Relaxed structures from a DFT study of interstitial C at the C core of the basal 30° Shockley partial in SiC (P63mc)

They can include metastable forms and reference structures, such as a clean host or a free molecule. Learned potentials proposed many of the starting structures, and made any amorphous part.

The defect in the dipole's cell (C449Si448), relaxed in r2SCAN:
897
Lattice="19.1785 -20.1684 -0.681 18.2296 20.1684 0.7312 0 0 12.3107" pbc="T T T"
Si 20.819 -2.2 0.132
C 15.39 -0.33 0.081
Si 11.889 0.309 0.113
C 17.268 -17.957 0.192
Si 20.832 -17.332 0.196
C 20.886 -15.441 0.25
C 20.898 -5.353 0.241
Si 19.107 -4.729 0.228
C 19.054 -2.834 0.156
C 24.433 -2.8 0.184
Si 15.489 -2.22 0.19
Si 26.209 -2.137 0.196
C 10.25 -0.471 0.212
C 15.552 -15.435 0.285
Si 19.112 -14.808 0.26
C 19.141 -12.913 0.291
C 24.5 -12.923 0.315
Si 15.585 -12.289 0.324
Si 20.924 -12.288 0.292
C 15.594 -10.405 0.324
C 20.933 -10.397 0.302
Si 17.37 -9.772 0.301
Si 22.714 -9.761 0.324
C 17.363 -7.88 0.283
C 22.707 -7.861 0.317
Si 15.583 -7.262 0.297
Si 20.919 -7.244 0.283
C 15.563 -5.376 0.269
Si 13.782 -4.757 0.309
Si 24.474 -4.696 0.278
C 13.739 -2.861 0.27
C 13.806 -12.905 0.363
C 10.258 -10.393 0.426
C 26.288 -10.402 0.385
Si 12.038 -9.776 0.374
C 12.035 -7.894 0.355
Si 10.255 -7.284 0.415
Si 26.286 -7.211 0.392
C 10.253 -5.41 0.422
C 26.281 -5.299 0.358
Si 10.225 -2.352 0.404
Si 28.071 -9.767 0.451
C 28.067 -7.855 0.477
Si 8.476 -4.787 0.501
Si 29.896 -4.699 0.543
C 31.673 -5.35 0.597
C 8.475 -2.913 0.57
C 29.94 -2.802 0.604
Si 5.015 -2.221 0.641
C 3.228 -2.841 0.664
Si 31.753 -2.192 0.69
Si 8.608 0.269 0.739
C 5.078 -0.322 0.751
C 31.879 -0.298 0.837
Si 3.324 0.313 0.777
Si 35.419 0.321 0.838
Si 30.142 0.343 0.91
C 3.423 2.205 0.875
Si 7.036 2.801 0.947
C 8.834 2.13 1.011
C 30.202 2.241 1.025
Si 33.738 2.845 0.961
C 7.086 4.693 1
Si 5.298 5.344 0.967
Si 7.111 7.862 1.042
Si 28.48 2.97 1.142
Si 10.698 5.298 1.125
Si 32.017 5.373 1.069
C 10.69 7.212 1.125
C 28.49 4.826 1.162
Si 26.71 5.419 1.24
C 26.709 7.296 1.231
Si 12.474 7.855 1.207
Si 28.488 7.903 1.172
C 12.465 9.755 1.216
Si 24.927 10.398 1.227
C 24.93 12.279 1.222
Si 12.473 12.924 1.248
C 24.999 2.252 1.315
C 12.5 4.691 1.261
C 23.183 4.752 1.321
Si 16.08 5.351 1.327
Si 21.405 5.373 1.342
C 16.054 7.247 1.283
C 21.385 7.265 1.309
Si 17.83 7.877 1.304
Si 23.155 7.897 1.284
C 17.819 9.766 1.292
C 23.15 9.776 1.265
Si 14.25 10.391 1.262
Si 19.598 10.4 1.292
C 14.254 12.291 1.282
C 19.604 12.293 1.299
Si 17.829 12.916 1.308
Si 23.161 12.912 1.267
C 17.853 14.805 1.339
C 23.178 14.796 1.297
Si 16.082 15.439 1.339
Si 21.415 15.434 1.336
Si 25.074 0.352 1.436
C 14.345 2.19 1.423
C 19.708 2.216 1.427
Si 12.53 2.798 1.359
Si 17.92 2.837 1.425
Si 23.224 2.864 1.371
C 17.867 4.726 1.357
C 16.132 17.334 1.4
Si 17.922 17.964 1.417
C 23.344 -0.298 1.525
Si 19.808 0.32 1.532
C 18 19.859 1.496
C 18.06 -0.322 1.571
Si 14.476 0.295 1.611
C 19.929 -17.959 1.721
Si 18.164 -17.329 1.74
C 16.396 -2.847 1.728
C 21.732 -2.823 1.693
Si 18.152 -2.211 1.683
Si 23.502 -2.182 1.688
C 12.711 -0.354 1.715
C 18.214 -15.439 1.794
Si 16.445 -14.806 1.824
Si 21.789 -14.812 1.799
C 21.818 -12.914 1.829
Si 18.251 -12.29 1.834
C 18.261 -10.402 1.839
Si 20.039 -9.767 1.838
C 14.699 -7.886 1.846
C 20.032 -7.872 1.824
Si 18.249 -7.253 1.815
C 18.228 -5.365 1.779
C 23.583 -5.334 1.819
Si 16.443 -4.74 1.79
Si 21.784 -4.718 1.774
C 27.207 -2.721 1.816
Si 12.837 -2.243 1.811
C 16.471 -12.914 1.854
Si 12.924 -12.277 1.913
Si 23.605 -12.291 1.852
C 12.929 -10.4 1.905
C 23.61 -10.395 1.869
Si 14.705 -9.775 1.866
Si 25.394 -9.759 1.914
C 25.389 -7.847 1.92
Si 12.919 -7.274 1.882
Si 23.598 -7.23 1.861
C 12.905 -5.392 1.866
Si 27.192 -4.654 1.904
Si 9.365 -9.777 1.973
C 9.363 -7.901 1.959
Si 7.589 -7.28 2.022
Si 28.966 -7.223 2.034
C 7.595 -5.406 2.047
Si 11.127 -4.779 1.954
C 11.092 -2.881 1.978
C 28.976 -5.318 2.051
Si 5.836 -4.751 2.107
Si 7.646 -2.263 2.137
Si 29.052 -2.16 2.144
Si 32.582 -4.722 2.16
C 5.865 -2.858 2.172
C 32.632 -2.825 2.228
Si 2.35 -2.208 2.214
Si 34.431 -2.201 2.266
C 7.756 -0.364 2.262
C 2.418 -0.312 2.294
Si 0.664 0.319 2.316
Si 5.989 0.293 2.304
Si 27.635 0.549 2.347
C 34.519 -0.306 2.365
Si 32.761 0.329 2.402
Si 4.335 2.826 2.434
C 29.274 -0.294 2.455
C 6.113 2.182 2.453
C 32.844 2.219 2.496
C 4.39 4.718 2.49
Si 9.781 2.734 2.633
Si 31.092 2.86 2.566
C 9.791 4.649 2.631
C 31.125 4.749 2.614
Si 8 5.313 2.563
C 8.008 7.224 2.587
C 27.62 2.368 2.705
Si 29.37 5.417 2.694
C 29.377 7.294 2.702
Si 9.793 7.851 2.654
C 9.788 9.756 2.68
Si 11.57 10.394 2.746
Si 25.852 2.917 2.824
C 25.828 4.79 2.797
Si 13.399 5.334 2.801
Si 24.055 5.396 2.844
C 13.377 7.234 2.761
C 18.722 7.256 2.849
C 24.044 7.281 2.82
Si 15.156 7.868 2.811
Si 20.495 7.885 2.845
Si 25.818 7.902 2.776
C 15.145 9.76 2.807
C 20.487 9.771 2.829
C 25.816 9.775 2.758
Si 16.927 10.395 2.829
Si 22.263 10.403 2.808
C 11.57 12.301 2.772
C 16.933 12.292 2.842
C 22.269 12.292 2.809
Si 15.154 12.916 2.831
Si 20.497 12.916 2.838
C 11.607 2.135 2.894
C 22.358 2.229 2.929
Si 15.244 2.825 2.95
C 15.194 4.715 2.867
C 20.529 4.736 2.892
Si 18.748 5.362 2.889
C 15.178 14.808 2.862
C 20.518 14.803 2.869
Si 18.75 15.436 2.887
C 18.796 17.331 2.945
C 26.055 -0.248 2.99
Si 22.448 0.335 3.045
C 17.043 2.207 2.975
Si 20.579 2.848 2.951
C 15.423 -0.336 3.137
C 20.702 -0.311 3.09
Si 17.162 0.311 3.091
C 19.054 -2.834 3.236
Si 20.817 -2.199 3.211
C 17.268 -17.957 3.269
Si 20.83 -17.331 3.273
C 20.885 -15.44 3.328
Si 19.111 -14.808 3.338
C 15.569 -5.38 3.345
C 20.898 -5.354 3.32
Si 19.107 -4.729 3.306
C 13.756 -2.873 3.332
C 24.449 -2.787 3.261
Si 15.501 -2.225 3.258
Si 26.237 -2.118 3.28
Si 11.799 0.249 3.292
C 15.552 -15.435 3.362
C 13.807 -12.906 3.441
C 19.14 -12.913 3.368
C 24.499 -12.922 3.393
Si 15.585 -12.29 3.4
Si 20.925 -12.289 3.369
C 15.594 -10.406 3.399
C 20.933 -10.398 3.38
Si 17.371 -9.773 3.379
Si 22.714 -9.762 3.402
C 12.035 -7.898 3.432
C 17.365 -7.881 3.36
C 22.707 -7.862 3.395
Si 15.586 -7.264 3.375
Si 20.92 -7.244 3.362
C 26.284 -5.299 3.434
Si 13.79 -4.764 3.382
Si 24.48 -4.69 3.355
C 10.257 -10.393 3.503
C 26.288 -10.402 3.463
Si 12.038 -9.779 3.451
Si 28.071 -9.767 3.529
Si 10.252 -7.297 3.486
Si 26.286 -7.211 3.469
C 10.247 -5.43 3.494
C 28.068 -7.855 3.554
Si 8.477 -4.797 3.584
Si 29.894 -4.7 3.626
Si 10.234 -2.331 3.596
C 31.673 -5.35 3.675
C 8.475 -2.922 3.651
C 3.213 -2.845 3.74
C 29.936 -2.803 3.694
Si 4.989 -2.222 3.724
Si 31.748 -2.187 3.775
C 5.058 -0.326 3.808
Si 3.313 0.313 3.842
C 31.86 -0.294 3.933
Si 8.583 0.26 3.866
Si 35.42 0.321 3.915
Si 30.102 0.351 4.005
C 3.42 2.204 3.952
Si 7.031 2.805 4.029
Si 33.738 2.845 4.038
Si 5.297 5.345 4.045
C 10.216 -0.513 4.15
C 8.809 2.138 4.095
C 30.205 2.239 4.109
C 7.081 4.697 4.079
Si 32.018 5.373 4.146
Si 7.111 7.862 4.12
Si 28.474 2.927 4.228
C 28.486 4.801 4.244
Si 10.702 5.3 4.2
C 10.692 7.214 4.202
Si 28.487 7.904 4.249
C 12.505 4.689 4.329
Si 26.712 5.413 4.318
C 26.71 7.292 4.308
Si 12.475 7.856 4.284
C 12.466 9.755 4.294
C 23.15 9.775 4.342
Si 14.25 10.391 4.339
Si 24.927 10.397 4.304
C 24.928 12.278 4.299
Si 12.473 12.924 4.326
Si 23.158 12.908 4.345
C 24.999 2.261 4.389
Si 12.541 2.796 4.423
Si 23.225 2.865 4.446
C 17.867 4.726 4.436
C 23.182 4.753 4.398
Si 16.08 5.35 4.405
Si 21.405 5.373 4.419
C 16.054 7.247 4.361
C 21.384 7.265 4.386
Si 17.83 7.877 4.382
Si 23.154 7.896 4.361
C 17.819 9.766 4.37
Si 19.598 10.4 4.37
C 14.254 12.292 4.36
C 19.604 12.293 4.377
Si 17.829 12.916 4.386
C 17.853 14.805 4.417
C 23.172 14.79 4.374
Si 16.082 15.438 4.416
Si 21.408 15.431 4.413
Si 25.114 0.369 4.497
C 14.361 2.19 4.492
C 19.708 2.215 4.506
Si 17.92 2.836 4.504
C 16.132 17.333 4.477
Si 17.921 17.964 4.494
C 23.364 -0.289 4.586
Si 19.805 0.32 4.614
C 17.999 19.859 4.574
C 12.853 -0.371 4.744
C 18.053 -0.321 4.654
Si 14.545 0.295 4.659
C 19.928 -17.959 4.799
Si 18.164 -17.329 4.818
C 16.394 -2.846 4.808
C 21.736 -2.82 4.769
Si 18.151 -2.21 4.762
Si 23.507 -2.174 4.761
C 18.214 -15.439 4.872
Si 16.445 -14.806 4.902
Si 21.787 -14.81 4.877
C 16.47 -12.913 4.932
C 21.817 -12.913 4.907
Si 18.251 -12.29 4.912
Si 23.605 -12.292 4.93
C 18.26 -10.402 4.917
C 23.61 -10.395 4.948
Si 14.709 -9.78 4.943
Si 20.039 -9.768 4.916
C 14.709 -7.897 4.923
C 20.032 -7.872 4.902
Si 18.249 -7.254 4.893
Si 23.599 -7.23 4.937
C 12.932 -5.425 4.941
C 18.227 -5.365 4.857
C 23.584 -5.335 4.893
Si 16.443 -4.74 4.869
Si 21.786 -4.716 4.851
C 27.198 -2.731 4.897
Si 12.88 -2.269 4.876
Si 12.925 -12.277 4.99
C 12.93 -10.4 4.983
Si 25.394 -9.759 4.992
C 9.363 -7.901 5.038
C 25.389 -7.847 4.998
Si 12.932 -7.292 4.959
Si 11.157 -4.847 5.014
Si 27.189 -4.658 4.982
C 11.172 -3.017 5.015
Si 9.365 -9.778 5.051
Si 7.587 -7.283 5.1
Si 28.966 -7.225 5.112
C 7.589 -5.41 5.124
C 28.974 -5.321 5.13
Si 5.827 -4.758 5.183
Si 32.584 -4.723 5.237
C 5.84 -2.87 5.244
Si 7.601 -2.257 5.2
Si 29.023 -2.148 5.223
C 32.637 -2.828 5.304
Si 2.346 -2.209 5.295
Si 34.434 -2.201 5.343
C 7.606 -0.362 5.309
C 2.421 -0.313 5.372
C 34.526 -0.306 5.441
Si 0.664 0.318 5.395
Si 5.918 0.301 5.375
C 29.162 -0.263 5.516
Si 32.773 0.33 5.471
C 6.097 2.188 5.53
Si 4.328 2.833 5.513
C 32.848 2.22 5.573
Si 31.096 2.862 5.64
C 4.386 4.722 5.567
Si 8.003 5.312 5.638
Si 9.801 2.739 5.691
C 9.798 4.653 5.705
C 31.127 4.75 5.691
C 8.009 7.223 5.664
Si 9.794 7.851 5.731
C 27.591 2.372 5.778
Si 29.372 5.419 5.763
C 13.376 7.233 5.838
C 29.378 7.295 5.777
C 9.788 9.757 5.758
C 25.816 9.774 5.835
Si 11.57 10.394 5.823
C 10.246 -0.523 5.909
Si 25.838 2.928 5.899
C 15.193 4.715 5.946
C 25.822 4.797 5.877
Si 13.398 5.331 5.877
Si 24.051 5.399 5.922
C 18.722 7.256 5.927
C 24.042 7.283 5.898
Si 15.156 7.867 5.888
Si 20.495 7.885 5.923
Si 25.818 7.901 5.853
C 15.145 9.76 5.884
C 20.487 9.77 5.907
Si 16.927 10.395 5.907
Si 22.263 10.402 5.886
C 11.57 12.301 5.85
C 16.933 12.292 5.92
C 22.268 12.29 5.888
Si 15.154 12.916 5.908
Si 20.496 12.915 5.916
C 15.18 14.807 5.94
C 20.516 14.802 5.948
C 25.948 -0.285 6.046
C 11.642 2.154 5.953
C 22.362 2.229 6.007
Si 15.242 2.824 6.027
Si 20.581 2.847 6.029
C 20.53 4.736 5.97
Si 18.748 5.361 5.967
Si 18.749 15.436 5.966
C 18.793 17.331 6.024
Si 22.46 0.335 6.114
Si 27.59 0.553 6.141
C 17.041 2.206 6.054
C 15.412 -0.332 6.233
C 20.71 -0.311 6.167
Si 11.876 0.262 6.19
Si 17.156 0.311 6.182
C 17.267 -17.957 6.348
C 19.056 -2.834 6.314
C 24.433 -2.8 6.34
Si 15.501 -2.222 6.342
Si 20.82 -2.199 6.288
Si 20.83 -17.331 6.352
C 15.551 -15.435 6.441
C 20.885 -15.441 6.405
Si 19.111 -14.808 6.416
C 19.141 -12.913 6.446
Si 20.925 -12.289 6.447
C 17.365 -7.881 6.439
Si 20.92 -7.244 6.439
C 15.569 -5.379 6.424
C 20.899 -5.353 6.397
Si 19.108 -4.729 6.384
Si 24.474 -4.696 6.433
C 13.756 -2.869 6.421
Si 26.209 -2.137 6.352
C 13.806 -12.906 6.519
C 24.502 -12.926 6.47
Si 15.585 -12.29 6.48
C 15.594 -10.407 6.479
C 20.933 -10.398 6.458
C 26.288 -10.403 6.54
Si 12.038 -9.779 6.53
Si 17.37 -9.773 6.457
Si 22.714 -9.762 6.479
C 12.035 -7.899 6.51
C 22.707 -7.861 6.473
Si 15.586 -7.264 6.452
Si 26.286 -7.211 6.548
C 26.281 -5.299 6.514
Si 13.789 -4.763 6.462
Si 10.257 -2.336 6.486
C 10.258 -10.395 6.582
Si 28.071 -9.767 6.607
C 28.067 -7.855 6.633
Si 10.252 -7.297 6.568
C 10.249 -5.431 6.568
Si 8.48 -4.794 6.649
Si 29.896 -4.699 6.699
C 8.488 -2.913 6.686
Si 8.659 0.241 6.75
C 31.674 -5.35 6.752
C 3.212 -2.846 6.82
C 29.94 -2.802 6.759
Si 4.986 -2.224 6.804
Si 31.754 -2.192 6.845
C 5.047 -0.328 6.899
Si 3.308 0.313 6.931
C 31.88 -0.297 6.992
Si 35.418 0.321 6.995
C 3.419 2.204 7.031
Si 30.142 0.343 7.065
C 8.85 2.111 7.149
Si 7.048 2.787 7.096
Si 33.738 2.845 7.117
Si 5.302 5.339 7.121
C 30.202 2.241 7.18
C 7.09 4.685 7.153
Si 32.017 5.373 7.225
Si 7.112 7.862 7.197
Si 28.48 2.97 7.297
C 28.491 4.826 7.318
Si 10.702 5.302 7.277
C 10.692 7.215 7.28
Si 28.488 7.902 7.327
C 12.503 4.692 7.409
Si 26.71 5.419 7.395
C 16.054 7.247 7.439
C 26.709 7.295 7.386
Si 12.475 7.856 7.361
Si 23.154 7.896 7.439
C 12.466 9.755 7.371
C 17.819 9.766 7.448
C 23.149 9.775 7.421
Si 14.25 10.391 7.417
Si 19.598 10.4 7.448
Si 24.926 10.395 7.381
C 14.254 12.292 7.437
C 24.927 12.274 7.376
Si 12.473 12.924 7.404
Si 23.158 12.906 7.424
C 24.999 2.252 7.47
Si 12.538 2.799 7.498
Si 23.224 2.864 7.527
C 17.867 4.726 7.513
C 23.183 4.752 7.477
Si 16.079 5.351 7.482
Si 21.405 5.372 7.498
C 21.384 7.264 7.464
Si 17.829 7.877 7.459
C 19.604 12.293 7.455
Si 17.829 12.916 7.464
C 17.853 14.805 7.496
C 23.171 14.789 7.454
Si 16.081 15.438 7.495
Si 21.408 15.43 7.492
Si 25.074 0.352 7.592
C 14.35 2.191 7.572
C 19.708 2.216 7.583
Si 17.92 2.837 7.581
C 16.131 17.334 7.557
Si 17.921 17.964 7.575
C 18.059 -0.321 7.732
C 23.344 -0.298 7.682
Si 14.473 0.296 7.738
Si 19.808 0.32 7.691
C 17.998 19.859 7.654
Si 18.152 -2.21 7.841
Si 23.502 -2.182 7.844
C 12.702 -0.353 7.813
C 19.928 -17.959 7.877
Si 18.164 -17.329 7.895
C 18.214 -15.439 7.949
C 18.228 -5.365 7.935
Si 16.443 -4.74 7.946
Si 21.784 -4.718 7.93
C 16.396 -2.846 7.886
C 21.732 -2.823 7.85
Si 12.838 -2.246 7.947
Si 16.445 -14.806 7.979
Si 21.79 -14.813 7.954
C 16.471 -12.914 8.01
C 21.818 -12.915 7.984
Si 18.251 -12.29 7.99
Si 23.606 -12.293 8.006
C 18.261 -10.402 7.995
C 23.61 -10.396 8.025
Si 14.705 -9.775 8.021
Si 20.039 -9.767 7.994
C 14.7 -7.887 8
C 20.032 -7.872 7.979
Si 12.92 -7.276 8.036
Si 18.249 -7.253 7.971
Si 23.598 -7.23 8.016
C 12.908 -5.395 8.017
C 23.583 -5.334 7.974
C 27.207 -2.721 7.971
Si 12.924 -12.277 8.069
C 12.929 -10.401 8.061
Si 9.365 -9.778 8.13
Si 25.394 -9.759 8.069
C 9.363 -7.902 8.116
C 25.389 -7.848 8.076
Si 11.13 -4.786 8.079
Si 27.192 -4.654 8.059
C 11.098 -2.892 8.062
Si 7.588 -7.284 8.174
Si 28.966 -7.223 8.189
C 7.593 -5.413 8.193
C 28.976 -5.318 8.206
Si 5.835 -4.754 8.258
Si 32.582 -4.722 8.315
C 5.862 -2.861 8.313
Si 7.643 -2.271 8.256
Si 29.052 -2.16 8.299
C 7.754 -0.369 8.321
C 32.632 -2.825 8.384
Si 2.35 -2.209 8.376
Si 34.431 -2.201 8.423
Si 5.985 0.29 8.421
C 2.417 -0.313 8.454
C 34.519 -0.306 8.522
Si 0.664 0.319 8.475
Si 27.636 0.549 8.502
C 29.274 -0.294 8.61
Si 32.761 0.329 8.558
C 6.118 2.177 8.601
Si 4.337 2.824 8.587
C 4.392 4.716 8.644
C 32.844 2.219 8.651
Si 31.092 2.86 8.721
Si 8.003 5.312 8.714
C 8.009 7.223 8.741
Si 9.795 2.736 8.766
C 9.795 4.651 8.78
C 31.125 4.749 8.77
Si 29.37 5.417 8.849
Si 9.793 7.851 8.809
C 9.788 9.756 8.835
C 27.62 2.368 8.86
C 13.377 7.235 8.916
C 29.377 7.293 8.858
Si 25.818 7.902 8.932
C 25.816 9.775 8.913
Si 11.57 10.394 8.901
C 11.57 12.301 8.928
C 11.629 2.165 9.038
Si 25.852 2.917 8.98
C 15.192 4.715 9.022
C 20.528 4.736 9.048
C 25.828 4.79 8.953
Si 13.398 5.335 8.954
Si 18.747 5.361 9.045
Si 24.055 5.396 9
C 18.722 7.256 9.005
C 24.043 7.281 8.976
Si 15.156 7.868 8.966
Si 20.495 7.885 9.001
C 15.145 9.76 8.962
C 20.487 9.771 8.985
Si 16.927 10.395 8.984
Si 22.263 10.403 8.965
C 16.933 12.292 8.998
C 22.269 12.291 8.967
Si 15.154 12.916 8.986
Si 20.497 12.916 8.995
C 15.178 14.808 9.018
C 20.518 14.802 9.027
Si 18.75 15.436 9.045
C 26.055 -0.248 9.145
C 17.039 2.206 9.13
C 22.357 2.229 9.085
Si 15.242 2.824 9.104
Si 20.578 2.847 9.107
C 18.796 17.33 9.103
C 20.701 -0.312 9.248
Si 17.146 0.31 9.247
Si 22.447 0.335 9.201
C 15.394 -0.332 9.291
C 17.268 -17.957 9.425
Si 20.833 -17.332 9.428
C 19.052 -2.834 9.394
C 24.45 -2.787 9.416
Si 15.491 -2.222 9.412
Si 20.816 -2.199 9.368
Si 26.237 -2.118 9.435
Si 11.843 0.293 9.359
C 15.552 -15.435 9.518
C 20.886 -15.441 9.483
Si 19.112 -14.809 9.493
C 19.141 -12.913 9.524
C 24.5 -12.923 9.548
Si 20.925 -12.289 9.524
C 20.933 -10.398 9.535
Si 17.37 -9.772 9.534
C 17.364 -7.88 9.515
Si 15.584 -7.262 9.53
Si 20.919 -7.244 9.517
C 15.564 -5.376 9.5
C 20.897 -5.354 9.476
Si 13.783 -4.758 9.537
Si 19.106 -4.729 9.463
Si 24.48 -4.69 9.51
C 13.742 -2.863 9.484
C 13.807 -12.905 9.597
Si 15.585 -12.289 9.556
C 15.594 -10.406 9.555
C 26.289 -10.403 9.618
Si 12.038 -9.777 9.606
Si 22.714 -9.763 9.557
C 12.036 -7.895 9.587
C 22.707 -7.862 9.551
Si 10.255 -7.287 9.64
Si 26.286 -7.211 9.624
C 10.252 -5.414 9.641
C 26.284 -5.299 9.59
C 10.258 -10.392 9.66
Si 28.071 -9.767 9.684
C 28.068 -7.855 9.71
Si 8.47 -4.803 9.728
Si 10.21 -2.38 9.662
C 31.673 -5.35 9.83
Si 29.894 -4.7 9.781
C 8.459 -2.942 9.759
C 29.936 -2.804 9.849
C 3.228 -2.842 9.897
Si 5.016 -2.223 9.887
Si 31.748 -2.187 9.93
C 10.244 -0.529 9.861
Si 8.543 0.287 9.908
C 5.084 -0.322 9.956
Si 3.327 0.312 9.996
C 31.859 -0.294 10.089
Si 35.421 0.321 10.072
C 3.425 2.204 10.106
Si 30.102 0.352 10.161
C 8.827 2.133 10.229
Si 7.033 2.806 10.177
Si 33.738 2.845 10.194
C 7.085 4.695 10.231
Si 5.298 5.344 10.199
C 30.204 2.239 10.265
Si 32.018 5.373 10.302
Si 7.112 7.862 10.274
Si 28.474 2.927 10.384
C 28.486 4.802 10.4
Si 10.7 5.299 10.354
C 10.69 7.213 10.357
Si 12.474 7.854 10.439
Si 28.488 7.905 10.405
C 12.465 9.754 10.449
C 24.999 2.261 10.544
C 12.505 4.698 10.486
Si 26.712 5.414 10.473
C 16.053 7.246 10.517
C 21.385 7.265 10.542
C 26.71 7.293 10.464
Si 17.829 7.877 10.537
Si 23.155 7.897 10.516
C 17.819 9.766 10.525
C 23.15 9.776 10.498
Si 14.25 10.391 10.495
Si 19.598 10.4 10.526
Si 24.927 10.399 10.46
C 14.254 12.291 10.515
C 19.604 12.293 10.533
C 24.93 12.28 10.455
Si 12.473 12.923 10.481
Si 17.829 12.916 10.542
Si 23.161 12.912 10.502
C 23.179 14.796 10.532
C 14.356 2.194 10.65
Si 12.544 2.811 10.579
Si 23.225 2.866 10.601
C 17.865 4.725 10.591
C 23.183 4.753 10.554
Si 16.077 5.349 10.561
Si 21.405 5.373 10.574
C 17.853 14.805 10.574
Si 16.082 15.438 10.572
Si 21.415 15.434 10.569
C 16.133 17.333 10.634
C 23.364 -0.289 10.741
Si 25.114 0.369 10.652
C 19.705 2.215 10.661
Si 17.917 2.835 10.66
Si 17.923 17.964 10.652
C 18.001 19.859 10.732
C 18.042 -0.321 10.809
Si 14.508 0.297 10.821
Si 19.798 0.319 10.768
C 21.736 -2.82 10.924
Si 18.144 -2.21 10.918
Si 23.507 -2.174 10.916
C 12.787 -0.351 10.907
C 19.931 -17.96 10.954
Si 18.166 -17.33 10.973
C 18.215 -15.44 11.027
Si 21.787 -14.809 11.032
Si 18.247 -7.253 11.049
C 18.224 -5.364 11.012
C 23.584 -5.335 11.048
Si 16.437 -4.738 11.024
Si 21.786 -4.716 11.006
C 16.383 -2.843 10.964
Si 12.862 -2.255 11.031
Si 16.445 -14.806 11.057
C 16.471 -12.913 11.087
C 21.817 -12.912 11.062
Si 12.925 -12.276 11.145
Si 18.251 -12.29 11.067
Si 23.605 -12.292 11.085
C 12.93 -10.398 11.138
C 18.26 -10.402 11.072
C 23.61 -10.395 11.103
Si 14.708 -9.778 11.099
Si 20.039 -9.767 11.071
Si 25.394 -9.759 11.147
C 14.706 -7.893 11.078
C 20.031 -7.871 11.057
Si 12.929 -7.285 11.114
Si 23.599 -7.23 11.092
C 12.925 -5.416 11.097
Si 27.189 -4.658 11.137
C 27.198 -2.731 11.052
Si 9.367 -9.772 11.207
C 9.367 -7.892 11.194
C 25.389 -7.847 11.153
Si 11.151 -4.825 11.172
C 11.162 -2.981 11.167
C 9.884 -0.921 11.201
Si 7.59 -7.278 11.256
Si 28.966 -7.225 11.267
C 7.596 -5.407 11.28
C 28.974 -5.322 11.285
Si 5.842 -4.738 11.339
Si 7.707 -2.214 11.345
Si 32.583 -4.723 11.392
C 5.891 -2.851 11.4
Si 29.023 -2.148 11.378
C 32.637 -2.828 11.459
Si 2.358 -2.209 11.45
Si 34.433 -2.201 11.499
C 2.435 -0.312 11.528
C 7.654 -0.315 11.474
Si 5.935 0.317 11.529
C 34.526 -0.306 11.596
Si 0.673 0.318 11.55
Si 32.773 0.33 11.627
C 29.162 -0.263 11.671
C 6.1 2.201 11.683
C 32.848 2.22 11.728
Si 4.329 2.837 11.667
C 4.386 4.725 11.722
Si 31.096 2.862 11.795
C 31.127 4.75 11.846
Si 8.001 5.312 11.794
C 8.008 7.223 11.819
C 27.591 2.372 11.933
Si 9.796 2.734 11.854
C 9.794 4.648 11.86
Si 29.372 5.42 11.918
C 29.378 7.295 11.932
Si 9.793 7.851 11.887
C 9.788 9.756 11.913
C 25.822 4.797 12.032
Si 13.396 5.332 12.037
C 13.376 7.233 11.995
Si 15.156 7.867 12.044
Si 25.819 7.903 12.009
C 15.145 9.76 12.04
C 25.817 9.778 11.99
Si 11.57 10.393 11.979
Si 22.264 10.404 12.042
C 11.57 12.3 12.005
C 22.27 12.293 12.044
C 11.641 2.175 12.112
Si 25.838 2.928 12.054
C 15.191 4.714 12.103
C 20.529 4.736 12.125
Si 18.748 5.361 12.122
Si 24.052 5.4 12.077
C 18.723 7.256 12.082
C 24.043 7.284 12.053
Si 20.495 7.885 12.079
C 20.487 9.771 12.062
Si 16.927 10.395 12.062
C 16.933 12.291 12.075
Si 15.154 12.915 12.064
Si 20.498 12.917 12.072
C 15.179 14.807 12.095
C 20.52 14.804 12.103
Si 18.752 15.437 12.121
C 25.948 -0.285 12.201
C 17.036 2.206 12.211
C 22.361 2.229 12.161
Si 15.238 2.824 12.186
Si 20.58 2.847 12.184
C 18.8 17.332 12.18
C 20.709 -0.312 12.319
Si 17.144 0.311 12.337
Si 22.459 0.335 12.268
Si 27.59 0.553 12.296
